Relaxed structures from a DFT study of Ag at the coincidence interface of Cu(111) with Al-terminated α-Al2O3(0001)

They can include metastable forms and reference structures, such as a clean host or a free molecule. Learned potentials proposed many of the starting structures, and made any amorphous part.

A periodic cell (AgAl32Cu94O48), relaxed in r2SCAN with the first 29 atoms held:
175
Lattice="8.8491 2.1896 0 -6.3208 6.5688 0 0 0 25.072" pbc="T T T"
O 0.329 1.472 20.946
O -5.209 5.547 20.946
O 1.09 8.306 20.946
O -2.054 2.278 20.986
O 4.766 2.576 20.965
O 2.378 3.343 20.965
O -0.176 3.919 20.971
O -2.837 4.761 20.971
O 4.236 5.027 20.965
O 1.584 5.838 20.986
O -0.777 6.645 20.971
O -3.319 7.209 20.986
Al 1.89 1.812 21.514
Al 6.335 2.918 21.514
Al -1.263 5.108 21.515
Al 3.155 6.215 21.514
Cu -2.489 2.88 23.58
Cu 0.013 2.957 23.582
Cu -3.765 5.079 23.582
Cu 1.279 5.161 23.58
Cu -2.58 7.284 23.58
Cu -0.038 7.289 23.582
Cu 2.517 2.939 23.73
Cu 5.046 2.898 23.73
Cu 3.817 5.109 23.73
Cu 1.235 0.764 23.788
Cu 7.571 2.875 23.788
Cu 2.574 7.307 23.788
Cu -1.263 5.108 23.91
Cu -1.249 2.213 0.646
Cu -3.775 6.542 0.646
Cu 1.237 6.565 0.646
Cu 1.25 2.205 0.686
Cu 3.778 2.18 0.659
Cu 6.315 2.164 0.686
Cu -2.556 4.34 0.684
Cu 0.048 4.37 0.684
Cu 2.532 4.394 0.659
Cu 5.072 4.366 0.659
Cu -6.319 6.567 0.729
Cu -1.279 6.61 0.684
Cu 3.818 6.572 0.686
Cu 2.524 1.445 2.714
Cu 0.001 1.46 2.741
Cu 5.049 1.462 2.741
Cu -1.26 3.648 2.722
Cu 1.277 3.644 2.741
Cu 3.792 3.642 2.715
Cu 6.33 3.642 2.714
Cu -5.051 5.828 2.741
Cu -2.525 5.826 2.722
Cu -0.007 5.832 2.722
Cu 2.525 5.84 2.714
Cu 5.051 5.821 2.741
Cu 1.258 8.019 2.74
Cu 1.264 0.72 4.796
Cu -2.526 2.909 4.787
Cu -0.006 2.914 4.789
Cu 2.529 2.911 4.786
Cu 5.053 2.914 4.786
Cu 7.583 2.915 4.796
Cu -3.792 5.102 4.79
Cu -1.267 5.101 4.796
Cu 1.26 5.107 4.788
Cu 3.788 5.098 4.785
Cu -2.536 7.287 4.788
Cu -0.004 7.288 4.789
Cu 2.522 7.29 4.796
Cu 1.258 2.182 6.842
Cu 3.773 2.179 6.845
Cu 6.314 2.179 6.842
Cu -2.535 4.373 6.85
Cu -0.007 4.367 6.85
Cu 2.529 4.382 6.847
Cu 5.059 4.358 6.846
Cu -1.267 6.559 6.85
Cu 3.788 6.559 6.841
Cu -1.271 2.181 6.872
Cu -3.798 6.56 6.871
Cu 1.258 6.559 6.87
Cu 2.523 8.749 6.853
Cu 0.004 1.432 8.909
Cu 5.015 1.455 8.872
Cu 3.786 3.635 8.89
Cu -1.296 3.651 8.922
Cu 1.284 3.662 8.873
Cu -5.08 5.823 8.91
Cu -2.51 5.839 8.924
Cu -0.007 5.795 8.922
Cu 5.059 5.791 8.873
Cu 2.53 5.851 8.948
Cu 1.264 8.031 8.91
Cu 2.496 1.443 8.952
Cu 6.33 3.615 8.952
Cu 0.085 2.923 10.813
Cu -3.829 5.006 10.819
Cu -0.067 7.352 10.815
Cu 2.51 2.932 10.967
Cu 5.033 2.879 10.965
Cu 3.815 5.092 10.96
Cu 1.239 0.681 11.087
Cu -2.558 2.841 11.075
Cu 7.618 2.906 11.088
Cu 1.324 5.109 11.076
Cu -2.578 7.335 11.073
Cu 2.503 7.318 11.084
Ag -1.271 5.093 11.47
Cu -0.835 2.456 12.847
Cu -3.772 6.05 12.848
Cu 0.81 6.803 12.848
Cu 3.791 3.645 12.861
Al 4.447 1.102 13.647
Al 1.263 4.352 13.649
Al 5.669 5.484 13.649
Al 2.53 8.755 13.632
O 3.37 2.269 14.348
O 0.756 2.845 14.309
O 5.197 3.968 14.348
O -4.231 4.488 14.309
O 2.812 4.702 14.349
O -0.315 7.986 14.309
O -1.062 1.16 14.364
O -1.629 3.614 14.366
O 0.212 5.535 14.367
O -2.373 6.169 14.367
O -4.781 6.905 14.364
O 2.054 7.253 14.363
Al 1.891 1.834 15.292
Al 6.314 2.906 15.292
Al -1.263 5.106 15.31
Al 3.174 6.201 15.292
Al -0.635 2.55 15.63
Al 3.793 3.647 15.633
Al -3.791 5.842 15.631
Al 0.637 6.929 15.63
O 2.878 0.807 16.548
O 0.521 1.486 16.545
O 7.301 1.893 16.544
O 4.945 2.572 16.542
O 2.287 3.188 16.542
O 6.711 4.274 16.548
O 4.149 5.182 16.541
O 1.791 5.86 16.548
O 3.558 7.562 16.545
O -0.282 4.082 16.551
O -2.641 4.77 16.551
O -0.867 6.468 16.55
Al -3.158 3.282 17.464
Al 1.265 4.379 17.464
Al -6.32 6.567 17.455
Al -1.897 7.661 17.464
Al 1.897 1.824 17.905
Al 6.321 2.917 17.905
Al -1.263 5.107 17.914
Al 3.162 6.202 17.905
O -0.975 1.038 18.757
O 3.451 2.13 18.766
O 0.854 3.017 18.76
O -1.776 3.61 18.769
O 5.279 4.11 18.766
O -4.133 4.32 18.76
O 2.65 4.704 18.766
O 0.29 5.413 18.769
O -2.304 6.301 18.769
O -4.932 6.893 18.757
O 2.117 7.392 18.757
O -0.511 7.987 18.76
Al -0.634 2.553 19.801
Al 3.793 3.648 19.811
Al -3.79 5.84 19.802
Al 0.635 6.931 19.802
Al 4.432 1.1 20.04
Al 1.267 4.369 20.04
Al 5.681 5.476 20.04
Al -6.32 6.568 20.024

A periodic cell (AgAl32Cu94O48), relaxed in r2SCAN with the first 29 atoms held:
175
Lattice="8.8491 2.1896 0 -6.3208 6.5688 0 0 0 25.072" pbc="T T T"
O 0.329 1.472 20.946
O -5.209 5.547 20.946
O 1.09 8.306 20.946
O -2.054 2.278 20.986
O 4.766 2.576 20.965
O 2.378 3.343 20.965
O -0.176 3.919 20.971
O -2.837 4.761 20.971
O 4.236 5.027 20.965
O 1.584 5.838 20.986
O -0.777 6.645 20.971
O -3.319 7.209 20.986
Al 1.89 1.812 21.514
Al 6.335 2.918 21.514
Al -1.263 5.108 21.515
Al 3.155 6.215 21.514
Cu -2.489 2.88 23.58
Cu 0.013 2.957 23.582
Cu -3.765 5.079 23.582
Cu 1.279 5.161 23.58
Cu -2.58 7.284 23.58
Cu -0.038 7.289 23.582
Cu 2.517 2.939 23.73
Cu 5.046 2.898 23.73
Cu 3.817 5.109 23.73
Cu 1.235 0.764 23.788
Cu 7.571 2.875 23.788
Cu 2.574 7.307 23.788
Cu -1.263 5.108 23.91
Cu -1.266 2.227 0.642
Cu -3.791 6.555 0.646
Cu 1.22 6.579 0.642
Cu 1.232 2.219 0.681
Cu 3.763 2.195 0.658
Cu 6.3 2.178 0.684
Cu 8.835 2.2 0.726
Cu -2.573 4.354 0.679
Cu 0.033 4.382 0.685
Cu 2.515 4.408 0.654
Cu 5.056 4.378 0.657
Cu -1.297 6.624 0.677
Cu 3.802 6.585 0.685
Cu -0.031 1.484 2.735
Cu 2.492 1.47 2.71
Cu 5.018 1.487 2.735
Cu -1.291 3.673 2.716
Cu 1.247 3.669 2.736
Cu 3.76 3.668 2.711
Cu 6.299 3.666 2.709
Cu 5.021 5.846 2.734
Cu -5.083 5.854 2.738
Cu -2.556 5.851 2.715
Cu -0.038 5.858 2.716
Cu 2.494 5.866 2.708
Cu 1.227 8.044 2.736
Cu 1.217 0.757 4.793
Cu -2.571 2.945 4.776
Cu 2.483 2.946 4.783
Cu -0.049 2.95 4.78
Cu 5.007 2.951 4.777
Cu 7.537 2.952 4.79
Cu -3.839 5.139 4.78
Cu -1.313 5.138 4.785
Cu 1.216 5.145 4.777
Cu 3.742 5.136 4.778
Cu -2.582 7.323 4.78
Cu -0.049 7.324 4.783
Cu 2.475 7.328 4.792
Cu 1.199 2.227 6.841
Cu 3.719 2.225 6.837
Cu 6.256 2.226 6.831
Cu -2.601 4.424 6.831
Cu -0.066 4.416 6.832
Cu 2.468 4.429 6.835
Cu 4.999 4.408 6.832
Cu -1.326 6.606 6.84
Cu 3.725 6.609 6.83
Cu -1.33 2.234 6.856
Cu 8.779 2.232 6.852
Cu -3.859 6.61 6.862
Cu 1.196 6.605 6.868
Cu -0.081 1.511 8.906
Cu 2.44 1.51 8.944
Cu 4.957 1.511 8.867
Cu -1.388 3.722 8.889
Cu 1.209 3.715 8.86
Cu 3.716 3.695 8.874
Cu 6.256 3.685 8.926
Cu -0.085 5.845 8.917
Cu 4.977 5.847 8.859
Cu -5.157 5.883 8.894
Cu -2.589 5.908 8.906
Cu 2.458 5.897 8.939
Cu 1.182 8.085 8.91
Cu -0.067 3.115 10.804
Cu -3.882 5.058 10.796
Cu -0.165 7.36 10.841
Cu 4.957 2.946 10.925
Cu 2.438 3.068 10.955
Cu 3.742 5.16 10.974
Cu 2.396 7.33 11.039
Cu 7.44 2.946 11.053
Cu -2.602 2.952 11.089
Cu -1.401 5.186 11.101
Cu 1.176 5.185 11.068
Cu -2.588 7.369 11.082
Ag 1.135 0.813 11.271
Cu -0.819 2.4 12.833
Cu 3.787 3.652 12.857
Cu -3.648 5.963 12.873
Cu 0.791 6.836 12.855
Al 1.266 4.347 13.64
Al -1.862 7.666 13.648
Al 5.689 5.469 13.651
Al -6.3 6.552 13.679
O 3.382 2.262 14.348
O 0.77 2.835 14.305
O 5.206 3.958 14.349
O -4.212 4.474 14.316
O 2.817 4.695 14.346
O -0.304 7.982 14.313
O -1.052 1.149 14.379
O -1.608 3.603 14.354
O 0.221 5.533 14.358
O -2.35 6.169 14.386
O -4.751 6.888 14.371
O 2.062 7.237 14.372
Al 1.904 1.826 15.292
Al 6.32 2.9 15.3
Al -1.247 5.093 15.306
Al 3.186 6.189 15.295
Al -0.626 2.544 15.628
Al 3.801 3.639 15.632
Al -3.778 5.836 15.643
Al 0.645 6.918 15.636
O 0.53 1.479 16.544
O 7.308 1.886 16.549
O 4.952 2.566 16.544
O 2.294 3.181 16.541
O -0.272 4.075 16.548
O 6.719 4.27 16.55
O 4.157 5.173 16.542
O 3.566 7.555 16.547
O 2.887 0.802 16.555
O -2.629 4.76 16.552
O 1.8 5.852 16.55
O -0.857 6.46 16.554
Al -3.151 3.276 17.466
Al 1.272 4.372 17.465
Al -6.314 6.562 17.457
Al -1.888 7.655 17.467
Al 1.904 1.82 17.906
Al 6.326 2.914 17.908
Al -1.258 5.103 17.913
Al 3.166 6.197 17.907
O -0.971 1.035 18.758
O 3.455 2.128 18.768
O 0.858 3.013 18.76
O -1.772 3.607 18.77
O 5.283 4.107 18.768
O -4.128 4.317 18.76
O 2.654 4.7 18.767
O 0.295 5.409 18.769
O -2.3 6.297 18.77
O -4.928 6.891 18.758
O 2.121 7.389 18.759
O -0.507 7.984 18.762
Al -0.632 2.552 19.802
Al 3.795 3.647 19.811
Al -3.789 5.839 19.802
Al 0.637 6.928 19.802
Al 4.433 1.099 20.041
Al 1.268 4.369 20.04
Al 5.682 5.475 20.04
Al -6.319 6.567 20.024

A periodic cell (AgAl32Cu94O48), relaxed in r2SCAN with the first 29 atoms held:
175
Lattice="8.8491 2.1896 0 -6.3208 6.5688 0 0 0 25.072" pbc="T T T"
O 0.329 1.472 20.946
O -5.209 5.547 20.946
O 1.09 8.306 20.946
O -2.054 2.278 20.986
O 4.766 2.576 20.965
O 2.378 3.343 20.965
O -0.176 3.919 20.971
O -2.837 4.761 20.971
O 4.236 5.027 20.965
O 1.584 5.838 20.986
O -0.777 6.645 20.971
O -3.319 7.209 20.986
Al 1.89 1.812 21.514
Al 6.335 2.918 21.514
Al -1.263 5.108 21.515
Al 3.155 6.215 21.514
Cu -2.489 2.88 23.58
Cu 0.013 2.957 23.582
Cu -3.765 5.079 23.582
Cu 1.279 5.161 23.58
Cu -2.58 7.284 23.58
Cu -0.038 7.289 23.582
Cu 2.517 2.939 23.73
Cu 5.046 2.898 23.73
Cu 3.817 5.109 23.73
Cu 1.235 0.764 23.788
Cu 7.571 2.875 23.788
Cu 2.574 7.307 23.788
Cu -1.263 5.108 23.91
Cu -1.232 2.226 0.639
Cu -3.759 6.556 0.642
Cu 1.253 6.578 0.645
Cu 0.016 0.01 0.724
Cu 1.266 2.217 0.682
Cu 3.793 2.195 0.657
Cu 6.33 2.176 0.684
Cu -2.543 4.352 0.684
Cu 0.065 4.383 0.676
Cu 2.549 4.406 0.656
Cu 5.089 4.379 0.653
Cu -1.263 6.623 0.677
Cu 3.834 6.586 0.681
Cu 0.032 1.484 2.731
Cu 2.554 1.471 2.707
Cu 5.08 1.486 2.732
Cu -1.23 3.672 2.71
Cu 1.308 3.669 2.731
Cu 3.824 3.669 2.711
Cu 6.361 3.665 2.705
Cu 5.081 5.845 2.735
Cu -5.02 5.854 2.733
Cu -2.496 5.851 2.713
Cu 0.024 5.856 2.713
Cu 2.557 5.865 2.709
Cu 1.29 8.042 2.734
Cu 1.31 0.759 4.785
Cu -2.481 2.942 4.771
Cu 5.099 2.949 4.775
Cu 0.039 2.951 4.772
Cu 2.575 2.95 4.777
Cu 7.631 2.95 4.784
Cu -3.75 5.138 4.78
Cu -1.224 5.137 4.779
Cu 1.308 5.144 4.776
Cu 3.833 5.136 4.783
Cu -2.493 7.324 4.774
Cu 0.043 7.322 4.775
Cu 2.57 7.327 4.791
Cu 0.064 0.043 6.844
Cu 1.313 2.236 6.824
Cu 3.833 2.228 6.832
Cu 6.383 2.225 6.82
Cu -2.48 4.413 6.824
Cu 0.049 4.416 6.824
Cu 2.587 4.433 6.842
Cu 5.118 4.403 6.832
Cu -1.209 6.609 6.824
Cu 3.846 6.609 6.846
Cu -1.209 2.229 6.854
Cu -3.74 6.607 6.855
Cu 1.322 6.606 6.858
Cu 5.107 1.524 8.843
Cu 0.078 1.503 8.904
Cu 2.558 1.509 8.913
Cu -1.227 3.709 8.895
Cu 1.338 3.724 8.857
Cu 3.855 3.694 8.882
Cu 6.41 3.675 8.922
Cu 5.126 5.835 8.86
Cu -4.996 5.883 8.925
Cu -2.437 5.886 8.875
Cu 0.065 5.859 8.884
Cu 1.365 8.095 8.883
Cu 2.603 5.908 8.966
Cu 0.128 3.023 10.83
Cu -3.684 5.033 10.806
Cu 0.082 7.399 10.77
Cu 2.549 3.048 10.922
Cu 5.157 3.011 10.944
Cu -1.128 5.129 11.043
Cu 3.903 5.159 10.994
Cu 1.258 0.767 11.078
Cu -2.428 2.955 11.06
Cu 7.679 2.966 11.056
Cu 1.356 5.185 11.07
Cu 2.613 7.376 11.142
Ag -2.464 7.368 11.188
Cu -0.794 2.451 12.847
Cu 0.789 6.799 12.847
Cu 3.805 3.615 12.853
Cu -3.93 5.968 12.864
Al 1.255 4.349 13.642
Al 5.667 5.471 13.638
Al 2.509 8.746 13.646
Al -1.893 7.645 13.731
O 0.751 2.841 14.311
O 5.189 3.957 14.345
O -4.243 4.465 14.314
O 2.803 4.691 14.347
O -0.321 7.978 14.327
O -1.075 1.156 14.369
O 3.353 2.264 14.367
O -1.634 3.601 14.355
O 0.197 5.53 14.357
O -2.404 6.135 14.369
O -4.804 6.895 14.393
O 2.039 7.244 14.375
Al 1.876 1.829 15.305
Al 6.306 2.903 15.3
Al -1.274 5.092 15.302
Al 3.161 6.188 15.295
Al -0.646 2.545 15.631
Al 3.782 3.642 15.636
Al -3.8 5.831 15.643
Al 0.629 6.92 15.637
O 4.936 2.568 16.545
O 2.278 3.183 16.549
O -0.29 4.077 16.548
O 4.141 5.174 16.544
O -0.878 6.462 16.548
O 2.87 0.8 16.556
O 0.51 1.485 16.552
O 7.294 1.888 16.552
O 6.703 4.27 16.55
O -2.648 4.759 16.554
O 1.782 5.852 16.551
O 3.549 7.552 16.552
Al 1.257 4.374 17.467
Al 5.684 5.465 17.467
Al -1.902 7.656 17.468
Al 2.523 8.752 17.459
Al 1.893 1.822 17.912
Al 6.317 2.913 17.909
Al -1.27 5.103 17.912
Al 3.157 6.198 17.908
O -0.979 1.035 18.76
O 3.448 2.128 18.769
O 0.85 3.015 18.763
O -1.779 3.606 18.769
O 5.276 4.107 18.768
O -4.136 4.316 18.762
O 2.646 4.7 18.768
O 0.285 5.41 18.768
O -2.307 6.297 18.77
O -4.936 6.89 18.759
O 2.114 7.389 18.76
O -0.515 7.983 18.761
Al -0.636 2.552 19.803
Al 3.792 3.647 19.812
Al -3.792 5.839 19.802
Al 0.633 6.929 19.803
Al 4.431 1.099 20.041
Al 1.265 4.369 20.041
Al 5.681 5.475 20.041
Al 2.528 8.757 20.025

A periodic cell (AgAl32Cu94O48), relaxed in r2SCAN with the first 29 atoms held:
175
Lattice="8.8491 2.1896 0 -6.3208 6.5688 0 0 0 25.072" pbc="T T T"
O 0.329 1.472 20.946
O -5.209 5.547 20.946
O 1.09 8.306 20.946
O -2.054 2.278 20.986
O 4.766 2.576 20.965
O 2.378 3.343 20.965
O -0.176 3.919 20.971
O -2.837 4.761 20.971
O 4.236 5.027 20.965
O 1.584 5.838 20.986
O -0.777 6.645 20.971
O -3.319 7.209 20.986
Al 1.89 1.812 21.514
Al 6.335 2.918 21.514
Al -1.263 5.108 21.515
Al 3.155 6.215 21.514
Cu -2.489 2.88 23.58
Cu 0.013 2.957 23.582
Cu -3.765 5.079 23.582
Cu 1.279 5.161 23.58
Cu -2.58 7.284 23.58
Cu -0.038 7.289 23.582
Cu 2.517 2.939 23.73
Cu 5.046 2.898 23.73
Cu 3.817 5.109 23.73
Cu 1.235 0.764 23.788
Cu 7.571 2.875 23.788
Cu 2.574 7.307 23.788
Cu -1.263 5.108 23.91
Cu -1.277 2.196 0.646
Cu -3.801 6.523 0.643
Cu 1.212 6.547 0.64
Cu 6.291 2.146 0.68
Cu 1.223 2.19 0.683
Cu 3.753 2.163 0.655
Cu -2.582 4.323 0.673
Cu 5.045 4.348 0.66
Cu 0.022 4.351 0.685
Cu 2.507 4.378 0.656
Cu -1.306 6.595 0.684
Cu 3.791 6.554 0.686
Cu 2.506 8.741 0.725
Cu -0.051 1.428 2.737
Cu 2.473 1.414 2.708
Cu 5 1.432 2.737
Cu -1.311 3.616 2.715
Cu 1.228 3.612 2.737
Cu 3.743 3.609 2.714
Cu 6.28 3.607 2.711
Cu -5.102 5.797 2.736
Cu -2.575 5.794 2.713
Cu -0.055 5.801 2.716
Cu 2.477 5.807 2.71
Cu 5.003 5.788 2.733
Cu 1.21 7.986 2.733
Cu 1.188 0.673 4.79
Cu -2.599 2.859 4.777
Cu -0.077 2.867 4.779
Cu 2.456 2.863 4.784
Cu 4.98 2.866 4.787
Cu 7.509 2.864 4.792
Cu 3.718 5.049 4.781
Cu -3.867 5.057 4.775
Cu -1.34 5.055 4.781
Cu 1.191 5.061 4.781
Cu -2.611 7.241 4.777
Cu -0.076 7.242 4.782
Cu 2.449 7.242 4.788
Cu 1.161 2.118 6.837
Cu 3.679 2.116 6.843
Cu 6.221 2.117 6.846
Cu -2.64 4.313 6.82
Cu -0.102 4.308 6.827
Cu 2.436 4.318 6.843
Cu 4.968 4.296 6.847
Cu -1.366 6.5 6.832
Cu 3.692 6.497 6.827
Cu 2.425 8.681 6.85
Cu -1.364 2.115 6.855
Cu -3.898 6.498 6.858
Cu 1.159 6.499 6.864
Cu -0.108 1.342 8.899
Cu 2.383 1.358 8.938
Cu 4.908 1.38 8.87
Cu -1.44 3.584 8.859
Cu 1.159 3.584 8.859
Cu 3.675 3.554 8.892
Cu -5.192 5.736 8.905
Cu -0.136 5.718 8.903
Cu 4.933 5.72 8.867
Cu -2.634 5.762 8.893
Cu 2.402 5.766 8.923
Cu 1.139 7.953 8.924
Cu 6.225 3.552 8.959
Cu -0.174 2.884 10.739
Cu -3.914 4.928 10.836
Cu -0.219 7.208 10.841
Cu 3.676 5.045 10.927
Cu 4.956 2.775 10.964
Cu -2.645 7.155 11.026
Cu 2.381 7.208 11.027
Cu 1.088 0.533 11.087
Cu 7.488 2.804 11.119
Cu -1.439 4.98 11.068
Cu 6.166 4.974 11.12
Cu 1.081 5.084 11.07
Ag 2.32 2.816 11.199
Cu -0.848 2.413 12.838
Cu -3.779 6.024 12.848
Cu 3.932 3.727 12.898
Cu 0.806 6.851 12.851
Al 0.017 0.006 13.64
Al 4.459 1.111 13.632
Al -3.149 3.321 13.663
Al 1.283 4.366 13.659
O 3.396 2.285 14.345
O 0.777 2.854 14.31
O -4.217 4.5 14.319
O -2.36 6.176 14.346
O -0.308 8.002 14.312
O -1.044 1.165 14.382
O -1.595 3.625 14.357
O 5.231 4.002 14.391
O 2.836 4.716 14.351
O 0.229 5.554 14.359
O -4.763 6.915 14.367
O 2.067 7.262 14.366
Al 1.912 1.846 15.289
Al 6.333 2.912 15.309
Al -1.248 5.119 15.297
Al 3.187 6.211 15.299
Al -0.618 2.561 15.63
Al 3.808 3.657 15.645
Al -3.778 5.853 15.632
Al 0.649 6.935 15.631
O 2.892 0.816 16.546
O 0.536 1.494 16.547
O 2.299 3.196 16.543
O -0.269 4.094 16.547
O -2.628 4.776 16.544
O 1.802 5.867 16.549
O -0.858 6.477 16.546
O 3.57 7.571 16.548
O 7.312 1.897 16.551
O 4.958 2.58 16.551
O 6.729 4.282 16.558
O 4.158 5.191 16.552
Al 0.011 0.005 17.456
Al 4.434 1.097 17.466
Al -3.146 3.289 17.466
Al 1.274 4.386 17.465
Al 1.904 1.829 17.904
Al 6.328 2.923 17.912
Al -1.255 5.112 17.908
Al 3.17 6.207 17.909
O -0.968 1.041 18.76
O 3.456 2.133 18.767
O 0.859 3.021 18.76
O -1.77 3.616 18.769
O 5.285 4.114 18.769
O -4.125 4.324 18.761
O 2.655 4.708 18.768
O 0.296 5.417 18.768
O -2.299 6.304 18.767
O -4.926 6.898 18.758
O 2.123 7.396 18.759
O -0.505 7.99 18.763
Al -0.631 2.555 19.802
Al 3.796 3.65 19.811
Al -3.787 5.842 19.802
Al 0.637 6.931 19.802
Al 0.003 0 20.024
Al 4.434 1.1 20.04
Al 1.268 4.37 20.04
Al 5.683 5.477 20.041

A periodic cell (AgAl32Cu94O48), relaxed in r2SCAN with the first 29 atoms held:
175
Lattice="8.8491 2.1896 0 -6.3208 6.5688 0 0 0 25.072" pbc="T T T"
O 0.329 1.472 20.946
O -5.209 5.547 20.946
O 1.09 8.306 20.946
O -2.054 2.278 20.986
O 4.766 2.576 20.965
O 2.378 3.343 20.965
O -0.176 3.919 20.971
O -2.837 4.761 20.971
O 4.236 5.027 20.965
O 1.584 5.838 20.986
O -0.777 6.645 20.971
O -3.319 7.209 20.986
Al 1.89 1.812 21.514
Al 6.335 2.918 21.514
Al -1.263 5.108 21.515
Al 3.155 6.215 21.514
Cu -2.489 2.88 23.58
Cu 0.013 2.957 23.582
Cu -3.765 5.079 23.582
Cu 1.279 5.161 23.58
Cu -2.58 7.284 23.58
Cu -0.038 7.289 23.582
Cu 2.517 2.939 23.73
Cu 5.046 2.898 23.73
Cu 3.817 5.109 23.73
Cu 1.235 0.764 23.788
Cu 7.571 2.875 23.788
Cu 2.574 7.307 23.788
Cu -1.263 5.108 23.91
Cu -1.258 2.216 0.641
Cu -3.784 6.543 0.642
Cu 1.229 6.567 0.644
Cu 1.241 2.208 0.681
Cu 3.771 2.182 0.655
Cu 6.308 2.165 0.682
Cu 8.842 2.189 0.725
Cu -2.567 4.341 0.677
Cu 0.041 4.371 0.681
Cu 2.525 4.396 0.655
Cu 5.064 4.366 0.655
Cu -1.288 6.612 0.68
Cu 3.809 6.573 0.683
Cu 2.506 1.449 2.706
Cu -0.016 1.464 2.732
Cu 5.035 1.465 2.733
Cu 1.261 3.649 2.733
Cu 3.777 3.645 2.709
Cu 6.316 3.643 2.706
Cu -1.278 3.653 2.711
Cu -5.069 5.831 2.734
Cu -2.543 5.829 2.711
Cu -0.023 5.836 2.717
Cu 2.51 5.843 2.711
Cu 5.034 5.821 2.731
Cu 1.244 8.022 2.736
Cu 1.238 0.725 4.785
Cu -2.55 2.911 4.772
Cu -0.034 2.925 4.77
Cu 2.505 2.917 4.776
Cu 5.036 2.92 4.774
Cu 7.564 2.92 4.79
Cu -3.819 5.099 4.771
Cu -1.294 5.109 4.782
Cu 1.238 5.114 4.782
Cu 3.763 5.099 4.781
Cu -2.56 7.292 4.77
Cu -0.025 7.293 4.783
Cu 2.499 7.295 4.796
Cu 1.202 2.201 6.809
Cu 3.763 2.196 6.813
Cu 6.297 2.188 6.832
Cu -2.568 4.372 6.828
Cu -0.045 4.383 6.831
Cu 2.494 4.383 6.846
Cu 5.03 4.368 6.84
Cu -3.83 6.539 6.829
Cu -1.301 6.572 6.834
Cu 3.754 6.556 6.836
Cu -1.307 2.189 6.856
Cu 8.817 2.186 6.86
Cu 1.227 6.566 6.872
Cu -0.109 1.434 8.922
Cu 5.035 1.469 8.862
Cu -1.336 3.651 8.901
Cu 1.219 3.716 8.875
Cu 3.764 3.689 8.899
Cu -5.151 5.78 8.919
Cu -2.515 5.805 8.901
Cu -0.049 5.811 8.912
Cu 5.023 5.81 8.877
Cu 1.217 8.028 8.929
Ag 2.45 1.446 9.005
Cu 6.278 3.633 8.95
Cu 2.484 5.851 8.956
Cu 0.015 2.978 10.811
Cu -3.82 5.04 10.823
Cu -0.139 7.311 10.845
Cu 4.982 2.881 10.954
Cu 3.781 5.125 10.982
Cu -2.565 2.892 11.087
Cu 7.543 2.9 11.094
Cu 2.443 3.005 11.072
Cu -1.321 5.095 11.081
Cu 1.215 5.144 11.08
Cu 2.472 7.323 11.086
Cu 1.153 0.706 11.21
Cu -2.575 7.292 11.16
Cu -0.818 2.421 12.846
Cu 3.825 3.66 12.882
Cu -3.788 6.026 12.873
Cu 0.812 6.829 12.858
Al -3.167 3.296 13.65
Al 1.27 4.349 13.643
Al -6.311 6.565 13.646
Al -1.871 7.665 13.653
O 0.765 2.842 14.311
O -4.225 4.484 14.315
O -0.312 7.986 14.316
O -1.057 1.155 14.378
O 3.38 2.268 14.357
O -1.613 3.61 14.354
O 5.208 3.973 14.359
O 2.816 4.701 14.354
O 0.218 5.537 14.356
O -2.371 6.163 14.367
O -4.776 6.901 14.388
O 2.06 7.252 14.373
Al 1.899 1.835 15.299
Al 6.319 2.904 15.3
Al -1.256 5.103 15.299
Al 3.179 6.198 15.298
Al -0.63 2.549 15.631
Al 3.798 3.646 15.64
Al -3.784 5.841 15.642
Al 0.641 6.926 15.633
O 4.949 2.572 16.548
O 2.292 3.187 16.547
O -0.277 4.082 16.547
O -2.634 4.765 16.549
O 4.153 5.181 16.546
O -0.864 6.466 16.549
O 2.883 0.807 16.556
O 0.525 1.487 16.551
O 7.304 1.891 16.55
O 6.716 4.274 16.552
O 1.795 5.859 16.551
O 3.563 7.559 16.552
Al -3.154 3.28 17.466
Al 1.267 4.378 17.466
Al -6.316 6.567 17.457
Al -1.892 7.659 17.467
Al 1.9 1.824 17.909
Al 6.324 2.917 17.909
Al -1.261 5.106 17.91
Al 3.165 6.201 17.909
O -0.973 1.037 18.759
O 3.453 2.13 18.769
O 0.856 3.017 18.762
O -1.773 3.61 18.769
O 5.282 4.109 18.768
O -4.13 4.319 18.762
O 2.652 4.704 18.768
O 0.292 5.412 18.768
O -2.301 6.299 18.769
O -4.93 6.893 18.76
O 2.119 7.391 18.76
O -0.509 7.986 18.762
Al -0.633 2.553 19.802
Al 3.794 3.648 19.811
Al -3.789 5.84 19.802
Al 0.636 6.93 19.802
Al 4.433 1.099 20.04
Al 1.267 4.369 20.04
Al 5.682 5.476 20.04
Al -6.319 6.568 20.024
